Relaxed structures from a DFT study of an adlayer of RuCp on Ru(10-15)

They can include metastable forms and reference structures, such as a clean host or a free molecule. Learned potentials proposed many of the starting structures, and made any amorphous part.

A slab (C5H5Ru101), relaxed in rev-vdW-DF2 with the first 50 atoms held:
111
Lattice="14.2115 0 0 -6.4626 11.9131 0 0 0 27.5" pbc="T T F"
Ru 7.378 0.919 6
Ru 6.086 3.301 6
Ru 4.793 5.684 6
Ru 3.501 8.067 6
Ru 2.208 10.449 6
Ru 0.273 0.148 6.134
Ru -1.02 2.53 6.134
Ru -2.312 4.913 6.134
Ru -3.605 7.296 6.134
Ru -4.897 9.678 6.134
Ru 4.793 1.058 6.803
Ru 3.501 3.441 6.803
Ru 2.208 5.824 6.803
Ru 0.916 8.206 6.803
Ru -0.377 10.589 6.803
Ru 11.899 0.287 6.937
Ru 10.607 2.67 6.937
Ru 9.314 5.053 6.937
Ru 8.022 7.435 6.937
Ru 6.729 9.818 6.937
Ru 2.208 1.198 7.607
Ru 0.916 3.581 7.607
Ru -0.377 5.963 7.607
Ru -1.669 8.346 7.607
Ru -2.962 10.729 7.607
Ru 9.314 0.427 7.741
Ru 8.022 2.81 7.741
Ru 6.729 5.192 7.741
Ru 5.437 7.575 7.741
Ru 4.144 9.957 7.741
Ru -0.377 1.338 8.41
Ru -1.669 3.72 8.41
Ru -2.962 6.103 8.41
Ru -4.254 8.485 8.41
Ru -5.547 10.868 8.41
Ru 6.729 0.567 8.544
Ru 5.437 2.949 8.544
Ru 4.144 5.332 8.544
Ru 2.852 7.714 8.544
Ru 1.559 10.097 8.544
Ru 11.25 1.477 9.214
Ru 9.957 3.86 9.214
Ru 8.665 6.242 9.214
Ru 7.372 8.625 9.214
Ru 6.08 11.008 9.214
Ru 4.144 0.706 9.348
Ru 2.852 3.089 9.348
Ru 1.559 5.471 9.348
Ru 0.267 7.854 9.348
Ru -1.026 10.237 9.348
Ru 8.668 1.619 10.018
Ru 7.37 4.005 10.009
Ru 6.087 6.388 10.012
Ru 4.796 8.767 10.012
Ru 3.499 11.144 10.009
Ru 1.573 0.849 10.114
Ru 0.274 3.233 10.12
Ru -1.016 5.613 10.12
Ru -2.307 8.002 10.114
Ru -3.602 10.38 10.113
Ru 6.08 1.755 10.803
Ru 4.78 4.144 10.804
Ru 3.493 6.522 10.799
Ru 2.2 8.899 10.804
Ru 0.907 11.29 10.803
Ru 13.173 0.985 10.944
Ru 11.885 3.364 10.931
Ru 10.594 5.738 10.944
Ru 9.295 8.118 10.939
Ru 7.996 10.513 10.94
Ru -1.697 11.416 11.648
Ru 10.617 1.073 11.745
Ru 3.477 1.886 11.651
Ru 9.274 3.55 11.743
Ru 2.177 4.266 11.653
Ru 7.999 5.882 11.737
Ru 0.885 6.648 11.654
Ru 6.709 8.264 11.749
Ru -0.402 9.036 11.652
Ru 5.415 10.644 11.736
Ru 0.908 2.014 12.331
Ru -0.429 4.398 12.337
Ru -1.698 6.816 12.331
Ru -3.006 9.165 12.332
Ru -4.299 11.549 12.332
Ru 7.965 1.239 12.536
Ru 6.66 3.631 12.478
Ru 5.387 6.006 12.475
Ru 4.092 8.393 12.475
Ru 2.797 10.754 12.478
Ru 12.548 2.188 13.096
Ru 11.262 4.559 13.097
Ru 10.019 6.97 13.089
Ru 8.708 9.35 13.085
Ru 7.428 11.747 13.089
Ru 5.482 1.429 13.238
Ru 4.184 3.815 13.241
Ru 2.894 6.194 13.236
Ru 1.602 8.573 13.242
Ru 0.31 10.962 13.238
Ru 10.011 2.347 13.906
H 7.89 1.204 15.672
C 8.845 1.72 15.725
H 8.239 3.889 15.746
H 10.328 0.026 15.751
C 10.132 1.095 15.779
C 9.027 3.14 15.776
C 11.115 2.13 15.859
C 10.431 3.395 15.857
H 12.19 1.987 15.968
H 10.899 4.373 15.966

A slab (C5H5Ru101), relaxed in rev-vdW-DF2 with the first 50 atoms held:
111
Lattice="14.2115 0 0 -6.4626 11.9131 0 0 0 27.5" pbc="T T F"
Ru 7.378 0.919 6
Ru 6.086 3.301 6
Ru 4.793 5.684 6
Ru 3.501 8.067 6
Ru 2.208 10.449 6
Ru 0.273 0.148 6.134
Ru -1.02 2.53 6.134
Ru -2.312 4.913 6.134
Ru -3.605 7.296 6.134
Ru -4.897 9.678 6.134
Ru 4.793 1.058 6.803
Ru 3.501 3.441 6.803
Ru 2.208 5.824 6.803
Ru 0.916 8.206 6.803
Ru -0.377 10.589 6.803
Ru 11.899 0.287 6.937
Ru 10.607 2.67 6.937
Ru 9.314 5.053 6.937
Ru 8.022 7.435 6.937
Ru 6.729 9.818 6.937
Ru 2.208 1.198 7.607
Ru 0.916 3.581 7.607
Ru -0.377 5.963 7.607
Ru -1.669 8.346 7.607
Ru -2.962 10.729 7.607
Ru 9.314 0.427 7.741
Ru 8.022 2.81 7.741
Ru 6.729 5.192 7.741
Ru 5.437 7.575 7.741
Ru 4.144 9.957 7.741
Ru -0.377 1.338 8.41
Ru -1.669 3.72 8.41
Ru -2.962 6.103 8.41
Ru -4.254 8.485 8.41
Ru -5.547 10.868 8.41
Ru 6.729 0.567 8.544
Ru 5.437 2.949 8.544
Ru 4.144 5.332 8.544
Ru 2.852 7.714 8.544
Ru 1.559 10.097 8.544
Ru 11.25 1.477 9.214
Ru 9.957 3.86 9.214
Ru 8.665 6.242 9.214
Ru 7.372 8.625 9.214
Ru 6.08 11.008 9.214
Ru 4.144 0.706 9.348
Ru 2.852 3.089 9.348
Ru 1.559 5.471 9.348
Ru 0.267 7.854 9.348
Ru -1.026 10.237 9.348
Ru 8.668 1.619 10.018
Ru 7.37 4.005 10.009
Ru 6.087 6.388 10.012
Ru 4.796 8.768 10.012
Ru 3.499 11.144 10.009
Ru 1.573 0.849 10.114
Ru 0.274 3.233 10.12
Ru -1.016 5.613 10.12
Ru -2.307 8.002 10.114
Ru -3.602 10.38 10.113
Ru 6.08 1.755 10.803
Ru 4.78 4.144 10.804
Ru 3.493 6.522 10.799
Ru 2.2 8.899 10.804
Ru 0.907 11.29 10.803
Ru 13.173 0.985 10.944
Ru 11.885 3.364 10.931
Ru 10.594 5.738 10.944
Ru 9.295 8.118 10.939
Ru 7.996 10.513 10.94
Ru -1.697 11.416 11.648
Ru 10.616 1.073 11.745
Ru 3.477 1.886 11.651
Ru 9.274 3.55 11.743
Ru 2.177 4.266 11.653
Ru 7.999 5.882 11.737
Ru 0.885 6.648 11.654
Ru 6.709 8.264 11.749
Ru -0.402 9.036 11.652
Ru 5.415 10.644 11.736
Ru 0.909 2.014 12.331
Ru -0.429 4.398 12.337
Ru -1.698 6.815 12.331
Ru -3.006 9.165 12.332
Ru -4.299 11.549 12.332
Ru 7.965 1.239 12.536
Ru 6.66 3.631 12.478
Ru 5.387 6.006 12.475
Ru 4.092 8.393 12.475
Ru 2.797 10.754 12.478
Ru 12.548 2.188 13.096
Ru 11.262 4.559 13.097
Ru 10.019 6.97 13.089
Ru 8.708 9.35 13.085
Ru 7.428 11.747 13.089
Ru 5.482 1.429 13.239
Ru 4.184 3.815 13.241
Ru 2.894 6.194 13.236
Ru 1.602 8.573 13.242
Ru 0.31 10.962 13.238
Ru 10.011 2.346 13.907
H 7.916 1.159 15.673
C 8.856 1.702 15.725
H 8.189 3.853 15.725
H 10.386 0.051 15.773
C 10.16 1.114 15.791
C 8.997 3.127 15.765
C 11.112 2.178 15.865
C 10.393 3.424 15.851
H 12.19 2.067 15.979
H 10.832 4.415 15.954

A slab (C5H5Ru101), relaxed in rev-vdW-DF2 with the first 50 atoms held:
111
Lattice="14.2115 0 0 -6.4626 11.9131 0 0 0 27.5" pbc="T T F"
Ru 7.378 0.919 6
Ru 6.086 3.301 6
Ru 4.793 5.684 6
Ru 3.501 8.067 6
Ru 2.208 10.449 6
Ru 0.273 0.148 6.134
Ru -1.02 2.53 6.134
Ru -2.312 4.913 6.134
Ru -3.605 7.296 6.134
Ru -4.897 9.678 6.134
Ru 4.793 1.058 6.803
Ru 3.501 3.441 6.803
Ru 2.208 5.824 6.803
Ru 0.916 8.206 6.803
Ru -0.377 10.589 6.803
Ru 11.899 0.287 6.937
Ru 10.607 2.67 6.937
Ru 9.314 5.053 6.937
Ru 8.022 7.435 6.937
Ru 6.729 9.818 6.937
Ru 2.208 1.198 7.607
Ru 0.916 3.581 7.607
Ru -0.377 5.963 7.607
Ru -1.669 8.346 7.607
Ru -2.962 10.729 7.607
Ru 9.314 0.427 7.741
Ru 8.022 2.81 7.741
Ru 6.729 5.192 7.741
Ru 5.437 7.575 7.741
Ru 4.144 9.957 7.741
Ru -0.377 1.338 8.41
Ru -1.669 3.72 8.41
Ru -2.962 6.103 8.41
Ru -4.254 8.485 8.41
Ru -5.547 10.868 8.41
Ru 6.729 0.567 8.544
Ru 5.437 2.949 8.544
Ru 4.144 5.332 8.544
Ru 2.852 7.714 8.544
Ru 1.559 10.097 8.544
Ru 11.25 1.477 9.214
Ru 9.957 3.86 9.214
Ru 8.665 6.242 9.214
Ru 7.372 8.625 9.214
Ru 6.08 11.008 9.214
Ru 4.144 0.706 9.348
Ru 2.852 3.089 9.348
Ru 1.559 5.471 9.348
Ru 0.267 7.854 9.348
Ru -1.026 10.237 9.348
Ru 8.673 1.622 10.013
Ru 7.381 4.003 10.013
Ru 6.092 6.39 10.01
Ru 4.789 8.765 10.024
Ru 3.509 11.153 10.01
Ru 1.57 0.847 10.114
Ru 0.275 3.231 10.121
Ru -1.024 5.611 10.113
Ru -2.312 7.998 10.12
Ru -3.604 10.384 10.114
Ru 6.076 1.756 10.799
Ru 4.787 4.144 10.8
Ru 3.487 6.512 10.809
Ru 2.19 8.907 10.809
Ru 0.912 11.287 10.799
Ru 13.168 0.974 10.932
Ru 11.875 3.361 10.931
Ru 10.583 5.739 10.928
Ru 9.289 8.125 10.932
Ru 8.002 10.509 10.934
Ru 2.177 4.257 11.643
Ru 0.916 6.667 11.612
Ru -0.416 9.037 11.644
Ru 10.582 1.113 11.749
Ru 3.471 1.889 11.652
Ru 7.996 5.88 11.749
Ru 6.705 8.265 11.743
Ru 5.414 10.642 11.742
Ru -1.695 11.412 11.652
Ru 9.287 3.496 11.756
Ru 0.871 2.017 12.332
Ru -3.007 9.167 12.332
Ru -4.296 11.55 12.333
Ru -0.408 4.354 12.379
Ru -1.751 6.82 12.378
Ru 7.966 1.24 12.477
Ru 6.673 3.625 12.477
Ru 5.412 6.009 12.47
Ru 4.078 8.38 12.488
Ru 2.817 10.797 12.47
Ru 12.585 2.2 13.079
Ru 11.255 4.564 13.093
Ru 9.998 6.968 13.079
Ru 8.707 9.353 13.085
Ru 7.417 11.732 13.085
Ru 5.475 1.428 13.232
Ru 4.188 3.823 13.231
Ru 0.319 10.958 13.231
Ru 2.866 6.183 13.251
Ru 1.584 8.564 13.253
Ru 0.243 6.338 14.027
H -1.909 5.286 15.831
H -1.453 7.957 15.837
H 0.49 4.023 15.866
C 0.332 5.098 15.885
C -0.934 5.767 15.858
C -0.696 7.178 15.87
C 0.721 7.384 15.947
C 1.357 6.096 15.959
H 1.226 8.347 16.036
H 2.427 5.912 16.054

A slab (C5H5Ru101), relaxed in rev-vdW-DF2 with the first 50 atoms held:
111
Lattice="14.2115 0 0 -6.4626 11.9131 0 0 0 27.5" pbc="T T F"
Ru 7.378 0.919 6
Ru 6.086 3.301 6
Ru 4.793 5.684 6
Ru 3.501 8.067 6
Ru 2.208 10.449 6
Ru 0.273 0.148 6.134
Ru -1.02 2.53 6.134
Ru -2.312 4.913 6.134
Ru -3.605 7.296 6.134
Ru -4.897 9.678 6.134
Ru 4.793 1.058 6.803
Ru 3.501 3.441 6.803
Ru 2.208 5.824 6.803
Ru 0.916 8.206 6.803
Ru -0.377 10.589 6.803
Ru 11.899 0.287 6.937
Ru 10.607 2.67 6.937
Ru 9.314 5.053 6.937
Ru 8.022 7.435 6.937
Ru 6.729 9.818 6.937
Ru 2.208 1.198 7.607
Ru 0.916 3.581 7.607
Ru -0.377 5.963 7.607
Ru -1.669 8.346 7.607
Ru -2.962 10.729 7.607
Ru 9.314 0.427 7.741
Ru 8.022 2.81 7.741
Ru 6.729 5.192 7.741
Ru 5.437 7.575 7.741
Ru 4.144 9.957 7.741
Ru -0.377 1.338 8.41
Ru -1.669 3.72 8.41
Ru -2.962 6.103 8.41
Ru -4.254 8.485 8.41
Ru -5.547 10.868 8.41
Ru 6.729 0.567 8.544
Ru 5.437 2.949 8.544
Ru 4.144 5.332 8.544
Ru 2.852 7.714 8.544
Ru 1.559 10.097 8.544
Ru 11.25 1.477 9.214
Ru 9.957 3.86 9.214
Ru 8.665 6.242 9.214
Ru 7.372 8.625 9.214
Ru 6.08 11.008 9.214
Ru 4.144 0.706 9.348
Ru 2.852 3.089 9.348
Ru 1.559 5.471 9.348
Ru 0.267 7.854 9.348
Ru -1.026 10.237 9.348
Ru 8.677 1.625 10.01
Ru 7.374 4 10.024
Ru 6.094 6.388 10.01
Ru 4.795 8.77 10.013
Ru 3.504 11.151 10.013
Ru 1.561 0.846 10.113
Ru 0.274 3.233 10.12
Ru -1.019 5.618 10.114
Ru -2.308 7.994 10.114
Ru -3.602 10.379 10.121
Ru 6.073 1.747 10.809
Ru 4.775 4.141 10.809
Ru 3.497 6.522 10.799
Ru 2.198 8.904 10.799
Ru 0.909 11.291 10.8
Ru 13.169 0.974 10.929
Ru 11.875 3.36 10.933
Ru 10.587 5.743 10.934
Ru 9.291 8.122 10.932
Ru 7.997 10.509 10.93
Ru 3.501 1.901 11.612
Ru 2.169 4.272 11.644
Ru -1.7 11.405 11.643
Ru 10.581 1.115 11.749
Ru 9.29 3.5 11.743
Ru 7.999 5.877 11.742
Ru 0.89 6.647 11.652
Ru 6.705 8.261 11.749
Ru -0.406 9.037 11.652
Ru 5.41 10.644 11.756
Ru -0.422 4.401 12.332
Ru -1.711 6.784 12.333
Ru -3.006 9.164 12.332
Ru 0.836 2.054 12.379
Ru -4.286 11.501 12.377
Ru 7.998 1.244 12.47
Ru 6.663 3.615 12.488
Ru 5.402 6.031 12.47
Ru 4.089 8.388 12.477
Ru 2.795 10.773 12.477
Ru 12.583 2.203 13.079
Ru 11.293 4.587 13.085
Ru 10.003 6.966 13.085
Ru 8.707 9.347 13.078
Ru 7.377 11.711 13.093
Ru 2.904 6.192 13.231
Ru 1.598 8.576 13.232
Ru 0.311 10.971 13.231
Ru 5.452 1.419 13.251
Ru 4.167 3.798 13.253
Ru 2.837 1.558 14.028
H 0.733 0.399 15.822
H -3.279 11.153 15.843
C 2.979 0.307 15.873
C 1.686 0.922 15.853
C 1.863 2.342 15.879
H 1.073 3.088 15.854
C 3.96 1.349 15.957
C 3.269 2.608 15.958
H 5.037 1.211 16.05
H 3.731 3.591 16.053

A slab (C10H10Ru102), relaxed in rev-vdW-DF2 with the first 50 atoms held:
122
Lattice="14.2115 0 0 -6.4626 11.9131 0 0 0 27.5" pbc="T T F"
Ru 7.378 0.919 6
Ru 6.086 3.301 6
Ru 4.793 5.684 6
Ru 3.501 8.067 6
Ru 2.208 10.449 6
Ru 0.273 0.148 6.134
Ru -1.02 2.53 6.134
Ru -2.312 4.913 6.134
Ru -3.605 7.296 6.134
Ru -4.897 9.678 6.134
Ru 4.793 1.058 6.803
Ru 3.501 3.441 6.803
Ru 2.208 5.824 6.803
Ru 0.916 8.206 6.803
Ru -0.377 10.589 6.803
Ru 11.899 0.287 6.937
Ru 10.607 2.67 6.937
Ru 9.314 5.053 6.937
Ru 8.022 7.435 6.937
Ru 6.729 9.818 6.937
Ru 2.208 1.198 7.607
Ru 0.916 3.581 7.607
Ru -0.377 5.963 7.607
Ru -1.669 8.346 7.607
Ru -2.962 10.729 7.607
Ru 9.314 0.427 7.741
Ru 8.022 2.81 7.741
Ru 6.729 5.192 7.741
Ru 5.437 7.575 7.741
Ru 4.144 9.957 7.741
Ru -0.377 1.338 8.41
Ru -1.669 3.72 8.41
Ru -2.962 6.103 8.41
Ru -4.254 8.485 8.41
Ru -5.547 10.868 8.41
Ru 6.729 0.567 8.544
Ru 5.437 2.949 8.544
Ru 4.144 5.332 8.544
Ru 2.852 7.714 8.544
Ru 1.559 10.097 8.544
Ru 11.25 1.477 9.214
Ru 9.957 3.86 9.214
Ru 8.665 6.242 9.214
Ru 7.372 8.625 9.214
Ru 6.08 11.008 9.214
Ru 4.144 0.706 9.348
Ru 2.852 3.089 9.348
Ru 1.559 5.471 9.348
Ru 0.267 7.854 9.348
Ru -1.026 10.237 9.348
Ru 8.666 1.62 10.016
Ru 7.371 4.002 10.007
Ru 6.08 6.379 10.008
Ru 4.79 8.766 10.019
Ru 3.494 11.147 10.013
Ru 1.571 0.848 10.121
Ru 0.273 3.236 10.121
Ru -1.015 5.612 10.121
Ru -2.302 8.004 10.117
Ru -3.607 10.382 10.12
Ru 6.081 1.755 10.8
Ru 4.782 4.139 10.805
Ru 3.492 6.525 10.8
Ru 2.206 8.9 10.809
Ru 0.903 11.295 10.809
Ru 11.886 3.357 10.936
Ru 10.59 5.743 10.947
Ru 9.299 8.126 10.948
Ru 8.005 10.518 10.938
Ru 13.179 0.978 10.951
Ru -0.394 9.038 11.649
Ru -1.7 11.412 11.649
Ru 10.607 1.082 11.744
Ru 3.47 1.88 11.654
Ru 9.277 3.55 11.745
Ru 2.175 4.268 11.655
Ru 7.996 5.879 11.729
Ru 0.886 6.648 11.65
Ru 6.749 8.219 11.737
Ru 5.394 10.682 11.747
Ru 0.925 2.048 12.332
Ru -0.433 4.391 12.341
Ru -1.695 6.815 12.331
Ru -2.979 9.161 12.335
Ru -4.312 11.549 12.341
Ru 7.97 1.243 12.532
Ru 6.658 3.635 12.478
Ru 5.383 5.984 12.478
Ru 4.082 8.39 12.547
Ru 2.788 10.763 12.488
Ru 12.553 2.171 13.102
Ru 11.258 4.565 13.098
Ru 10.044 6.972 13.091
Ru 8.684 9.337 13.104
Ru 7.371 11.729 13.105
Ru 5.475 1.424 13.235
Ru 4.18 3.807 13.244
Ru 2.893 6.192 13.238
Ru 1.602 8.569 13.246
Ru 0.302 10.966 13.244
Ru 10.019 2.357 13.918
Ru 6.116 9.511 13.904
H 6.722 6.93 15.274
C 6.549 7.978 15.509
H 8.638 8.844 15.516
H 7.579 1.829 15.577
C 7.551 9.004 15.561
H 9.596 0.055 15.733
C 8.632 2.078 15.68
H 8.621 4.324 15.695
C 9.709 1.135 15.782
C 9.179 3.393 15.755
H 4.329 8.071 15.818
C 5.286 8.584 15.788
C 10.925 1.868 15.929
C 10.598 3.267 15.899
C 6.894 10.246 15.883
H 11.304 4.087 16.024
C 5.498 9.98 16.027
H 11.92 1.449 16.067
H 7.394 11.199 16.052
H 4.734 10.706 16.284

A slab (C10H10Ru102), relaxed in rev-vdW-DF2 with the first 50 atoms held:
122
Lattice="14.2115 0 0 -6.4626 11.9131 0 0 0 27.5" pbc="T T F"
Ru 7.378 0.919 6
Ru 6.086 3.301 6
Ru 4.793 5.684 6
Ru 3.501 8.067 6
Ru 2.208 10.449 6
Ru 0.273 0.148 6.134
Ru -1.02 2.53 6.134
Ru -2.312 4.913 6.134
Ru -3.605 7.296 6.134
Ru -4.897 9.678 6.134
Ru 4.793 1.058 6.803
Ru 3.501 3.441 6.803
Ru 2.208 5.824 6.803
Ru 0.916 8.206 6.803
Ru -0.377 10.589 6.803
Ru 11.899 0.287 6.937
Ru 10.607 2.67 6.937
Ru 9.314 5.053 6.937
Ru 8.022 7.435 6.937
Ru 6.729 9.818 6.937
Ru 2.208 1.198 7.607
Ru 0.916 3.581 7.607
Ru -0.377 5.963 7.607
Ru -1.669 8.346 7.607
Ru -2.962 10.729 7.607
Ru 9.314 0.427 7.741
Ru 8.022 2.81 7.741
Ru 6.729 5.192 7.741
Ru 5.437 7.575 7.741
Ru 4.144 9.957 7.741
Ru -0.377 1.338 8.41
Ru -1.669 3.72 8.41
Ru -2.962 6.103 8.41
Ru -4.254 8.485 8.41
Ru -5.547 10.868 8.41
Ru 6.729 0.567 8.544
Ru 5.437 2.949 8.544
Ru 4.144 5.332 8.544
Ru 2.852 7.714 8.544
Ru 1.559 10.097 8.544
Ru 11.25 1.477 9.214
Ru 9.957 3.86 9.214
Ru 8.665 6.242 9.214
Ru 7.372 8.625 9.214
Ru 6.08 11.008 9.214
Ru 4.144 0.706 9.348
Ru 2.852 3.089 9.348
Ru 1.559 5.471 9.348
Ru 0.267 7.854 9.348
Ru -1.026 10.237 9.348
Ru 8.667 1.615 10.007
Ru 7.376 4 10.016
Ru 6.079 6.383 10.013
Ru 4.789 8.767 10.018
Ru 3.492 11.15 10.008
Ru 1.568 0.845 10.12
Ru 0.284 3.235 10.116
Ru -1.02 5.617 10.121
Ru -2.307 7.994 10.121
Ru -3.603 10.383 10.122
Ru 6.078 1.76 10.801
Ru 4.789 4.132 10.809
Ru 3.491 6.53 10.809
Ru 2.203 8.902 10.8
Ru 0.905 11.286 10.805
Ru 13.175 0.98 10.948
Ru 11.883 3.361 10.946
Ru 10.587 5.751 10.936
Ru 8.011 10.505 10.938
Ru 9.3 8.128 10.951
Ru 3.468 1.884 11.65
Ru 2.191 4.273 11.649
Ru 0.885 6.65 11.649
Ru 10.582 1.113 11.73
Ru 9.328 3.458 11.745
Ru 7.982 5.917 11.744
Ru 6.726 8.228 11.749
Ru -0.407 9.027 11.654
Ru 5.401 10.705 11.738
Ru -1.703 11.415 11.654
Ru 0.884 2.044 12.335
Ru -0.385 4.398 12.332
Ru -1.729 6.78 12.342
Ru -2.951 9.194 12.332
Ru -4.308 11.538 12.34
Ru 7.969 1.219 12.477
Ru 6.677 3.623 12.532
Ru 5.372 6 12.487
Ru 4.09 8.383 12.543
Ru 2.779 10.782 12.478
Ru 12.615 2.23 13.092
Ru 11.26 4.568 13.095
Ru 9.955 6.953 13.104
Ru 8.68 9.316 13.104
Ru 7.389 11.717 13.101
Ru 5.474 1.427 13.235
Ru 4.188 3.802 13.245
Ru 2.887 6.199 13.245
Ru 1.599 8.575 13.237
Ru 0.301 10.957 13.243
Ru 8.73 4.728 13.92
Ru 6.141 9.481 13.909
H 4.279 11.314 15.353
H 9.706 2.462 15.631
H 7.033 2.877 15.562
C 5.065 10.591 15.561
H 6.923 11.869 15.639
C 9.204 3.422 15.72
C 7.796 3.643 15.673
C 6.466 10.874 15.652
C 7.556 5.05 15.813
H 6.574 5.515 15.796
H 3.937 8.659 15.752
C 4.887 9.186 15.76
C 9.84 4.695 15.886
C 7.152 9.635 15.913
H 10.909 4.866 16.001
C 8.818 5.703 15.957
C 6.173 8.597 15.985
H 8.982 6.766 16.119
H 8.221 9.529 16.086
H 6.367 7.549 16.183

A slab (C10H10Ru102), relaxed in rev-vdW-DF2 with the first 50 atoms held:
122
Lattice="14.2115 0 0 -6.4626 11.9131 0 0 0 27.5" pbc="T T F"
Ru 7.378 0.919 6
Ru 6.086 3.301 6
Ru 4.793 5.684 6
Ru 3.501 8.067 6
Ru 2.208 10.449 6
Ru 0.273 0.148 6.134
Ru -1.02 2.53 6.134
Ru -2.312 4.913 6.134
Ru -3.605 7.296 6.134
Ru -4.897 9.678 6.134
Ru 4.793 1.058 6.803
Ru 3.501 3.441 6.803
Ru 2.208 5.824 6.803
Ru 0.916 8.206 6.803
Ru -0.377 10.589 6.803
Ru 11.899 0.287 6.937
Ru 10.607 2.67 6.937
Ru 9.314 5.053 6.937
Ru 8.022 7.435 6.937
Ru 6.729 9.818 6.937
Ru 2.208 1.198 7.607
Ru 0.916 3.581 7.607
Ru -0.377 5.963 7.607
Ru -1.669 8.346 7.607
Ru -2.962 10.729 7.607
Ru 9.314 0.427 7.741
Ru 8.022 2.81 7.741
Ru 6.729 5.192 7.741
Ru 5.437 7.575 7.741
Ru 4.144 9.957 7.741
Ru -0.377 1.338 8.41
Ru -1.669 3.72 8.41
Ru -2.962 6.103 8.41
Ru -4.254 8.485 8.41
Ru -5.547 10.868 8.41
Ru 6.729 0.567 8.544
Ru 5.437 2.949 8.544
Ru 4.144 5.332 8.544
Ru 2.852 7.714 8.544
Ru 1.559 10.097 8.544
Ru 11.25 1.477 9.214
Ru 9.957 3.86 9.214
Ru 8.665 6.242 9.214
Ru 7.372 8.625 9.214
Ru 6.08 11.008 9.214
Ru 4.144 0.706 9.348
Ru 2.852 3.089 9.348
Ru 1.559 5.471 9.348
Ru 0.267 7.854 9.348
Ru -1.026 10.237 9.348
Ru 8.657 1.619 10.021
Ru 7.385 4.006 10.009
Ru 6.088 6.386 10.013
Ru 4.792 8.76 10.009
Ru 3.501 11.152 10.018
Ru 1.562 0.852 10.124
Ru 0.274 3.235 10.12
Ru -1.015 5.616 10.116
Ru -2.309 7.995 10.122
Ru -3.605 10.377 10.114
Ru 6.063 1.762 10.815
Ru 4.792 4.14 10.798
Ru 3.493 6.516 10.802
Ru 2.201 8.911 10.8
Ru 0.905 11.276 10.813
Ru 13.174 0.981 10.929
Ru 11.889 3.356 10.944
Ru 10.586 5.734 10.936
Ru 9.286 8.132 10.934
Ru 8 10.513 10.938
Ru 3.459 1.887 11.646
Ru -0.406 9.023 11.639
Ru -1.668 11.428 11.618
Ru 10.564 1.162 11.746
Ru 9.291 3.497 11.738
Ru 2.181 4.262 11.653
Ru 0.887 6.655 11.653
Ru 6.703 8.261 11.75
Ru 7.998 5.879 11.754
Ru 5.444 10.607 11.75
Ru 0.861 2.009 12.338
Ru -0.401 4.434 12.334
Ru -1.717 6.778 12.335
Ru -2.997 9.123 12.377
Ru -4.295 11.574 12.367
Ru 7.94 1.242 12.493
Ru 6.7 3.648 12.472
Ru 5.382 6.01 12.479
Ru 4.086 8.369 12.481
Ru 2.829 10.77 12.525
Ru 12.551 2.176 13.098
Ru 11.311 4.585 13.089
Ru 9.998 6.964 13.079
Ru 8.685 9.343 13.097
Ru 7.382 11.729 13.093
Ru 4.196 3.805 13.23
Ru 2.886 6.188 13.238
Ru 1.602 8.589 13.231
Ru 5.454 1.414 13.259
Ru 0.284 10.949 13.255
Ru 4.849 11.892 13.921
Ru -2.323 11.085 14.045
H 2.771 10.588 15.615
H 5.265 9.545 15.711
C 3.693 11.156 15.704
H 2.362 0.702 15.848
C 10.26 0.671 15.791
H 9.435 1.377 15.759
H -2.026 8.746 15.843
H -4.464 9.924 15.787
C -3.509 10.441 15.843
C 5.011 10.601 15.766
C 11.646 0.999 15.905
C -2.221 9.815 15.881
C 5.934 11.686 15.889
C -3.32 11.86 15.885
C 4.55 0.199 15.991
H 12.058 1.999 16.031
C -1.235 10.848 15.992
H 7.013 11.599 16.006
H 5.018 1.178 16.094
H -0.16 10.698 16.095
